Relaxed surfaces of ScNb2Al3 (Cmmm)

Miller indices refer to the conventional cell with roughly a = 4.1 Å, b = 12.2 Å, c = 4.2 Å. A slab's termination, or an adsorbate's site, needn't be the most stable one. Unless it was free, the lattice is the bulk crystal's, which may come from another functional.

A (010) slab (9 Al, 6 Nb and 3 Sc atoms), relaxed in r2SCAN with the first 6 atoms held:
18
Lattice="4.1505 0 0 0 4.1386 0 0 0 31.0448" pbc="T T F"
Sc 2.075 0 13.514
Al 0 2.069 13.514
Nb 0 0 15.594
Al 2.075 2.069 15.56
Nb 2.075 0 17.497
Al 0 2.069 17.531
Sc 0 0 7.277
Al 2.075 2.069 7.587
Al 0 2.069 9.415
Nb 2.075 0 9.526
Nb 0 0 11.438
Al 2.075 2.069 11.455
Sc 0 0 19.577
Al 2.075 2.069 19.569
Nb 2.075 0 21.629
Al 0 2.069 21.649
Nb 0 0 23.489
Al 2.075 2.069 23.587

A (100) slab (18 Al, 12 Nb and 6 Sc atoms), relaxed in r2SCAN:
36
Lattice="4.1386 0 0 0 12.1274 0 0 0 25.2762" pbc="T T F"
Sc 0 0 7.27
Al 2.069 2.089 7.517
Al 2.069 6.064 7.483
Al 2.069 10.038 7.517
Nb 0 3.986 7.553
Nb 0 8.141 7.553
Al 2.069 0 9.409
Nb 0 2.069 9.525
Al 2.069 4.019 9.503
Al 2.069 8.108 9.503
Nb 0 10.058 9.525
Sc 0 6.064 9.552
Sc 0 0 11.59
Al 2.069 2.052 11.595
Nb 0 3.988 11.611
Al 2.069 6.064 11.616
Nb 0 8.14 11.611
Al 2.069 10.075 11.595
Al 2.069 0 13.661
Nb 0 2.076 13.665
Al 2.069 4.012 13.681
Sc 0 6.064 13.686
Al 2.069 8.116 13.681
Nb 0 10.051 13.665
Sc 0 0 15.725
Al 2.069 2.045 15.773
Nb 0 3.995 15.751
Nb 0 8.133 15.751
Al 2.069 10.083 15.773
Al 2.069 6.064 15.867
Nb 0 2.077 17.723
Nb 0 10.05 17.723
Al 2.069 0 17.794
Al 2.069 3.974 17.759
Al 2.069 8.153 17.759
Sc 0 6.064 18.006

A (131) slab (15 Al, 10 Nb and 5 Sc atoms), relaxed in r2SCAN:
30
Lattice="5.8612 0 0 -1.4527 7.4895 0 0 0 24.4604" pbc="T T F"
Sc -0.023 3.393 7.303
Al 1.431 0.828 7.367
Al 2.898 3.425 7.444
Al 4.378 5.972 7.374
Nb 4.405 0.834 7.717
Nb 1.512 5.928 7.682
Nb 4.385 4.273 9.845
Nb -0.038 6.697 9.799
Sc 2.922 1.743 9.894
Al -0.009 1.781 9.863
Al 1.435 4.223 9.854
Al 2.896 6.67 9.903
Sc 0 0 12.23
Al 2.931 0 12.23
Nb 2.963 4.93 12.21
Al 0.005 4.974 12.193
Al 4.403 2.515 12.267
Nb 1.445 2.56 12.25
Al 1.513 0.82 14.557
Nb 0.024 3.216 14.615
Al 2.974 3.266 14.606
Sc 1.486 5.747 14.566
Al 4.417 5.709 14.598
Nb 4.446 0.793 14.662
Nb 0.004 6.655 16.743
Nb 2.897 1.561 16.779
Al 1.51 4.065 17.017
Al 0.031 1.518 17.087
Al 2.978 6.662 17.094
Sc 4.432 4.096 17.157

A (151) slab (36 Al, 24 Nb and 12 Sc atoms), relaxed in r2SCAN:
72
Lattice="5.8612 0 0 2.9728 19.0207 0 0 0 26.1112" pbc="T T F"
Sc 2.855 2.177 7.428
Al 5.767 2.455 7.546
Al 1.403 4.738 7.975
Al 2.849 14.174 8.121
Nb 4.348 4.642 8.287
Nb 5.809 14.058 8.355
Al 4.331 16.438 8.529
Al 2.872 7.022 8.561
Nb 5.853 6.949 8.885
Nb 7.29 16.396 8.863
Sc 1.499 9.514 9.136
Sc 2.994 18.978 9.102
Al 4.418 9.534 9.314
Al 5.937 19.011 9.354
Nb 1.417 2.454 9.95
Nb 2.996 12.001 9.943
Al 4.35 2.373 9.968
Al 5.901 11.875 9.995
Nb 2.823 4.822 10.513
Nb 4.369 14.33 10.529
Al 5.774 4.773 10.604
Al 7.3 14.249 10.611
Al 1.437 7.29 11.177
Sc 4.357 7.256 11.216
Al 2.932 16.791 11.161
Sc 5.87 16.763 11.216
Al 1.495 0.183 11.742
Al 2.984 9.698 11.729
Nb 4.472 0.169 11.88
Nb 5.951 9.677 11.884
Nb 5.947 2.5 12.443
Al 2.963 2.555 12.377
Nb 7.477 12.011 12.437
Al 4.492 12.058 12.384
Sc 1.448 4.992 13.045
Al 4.375 5 13.038
Sc 2.977 14.508 13.067
Al 5.912 14.501 13.073
Al 5.795 7.442 13.727
Nb 2.81 7.49 13.674
Al 7.323 16.945 13.734
Nb 4.34 17 13.668
Nb 2.842 0.311 14.231
Nb 4.336 9.823 14.227
Al 5.819 0.297 14.369
Al 7.303 9.803 14.382
Sc 4.417 2.738 14.895
Al 2.988 12.21 14.934
Sc 5.93 12.244 14.895
Al 1.493 2.709 14.951
Al 2.987 5.251 15.501
Al 4.513 14.727 15.507
Nb 5.917 5.17 15.582
Nb 7.463 14.679 15.599
Al 4.385 7.625 16.116
Al 5.936 17.128 16.143
Nb 1.429 7.499 16.168
Nb 3.008 17.046 16.161
Al 4.35 0.49 16.757
Al 5.869 9.966 16.797
Sc 1.431 0.523 17.009
Sc 2.926 9.986 16.975
Nb 2.997 3.104 17.248
Nb 4.433 12.551 17.226
Al 7.415 12.478 17.55
Al 5.956 3.062 17.582
Nb 4.478 5.443 17.757
Nb 5.938 14.859 17.824
Al 1.576 5.326 17.99
Al 3.023 14.763 18.136
Al 4.519 17.045 18.565
Sc 7.431 17.324 18.683
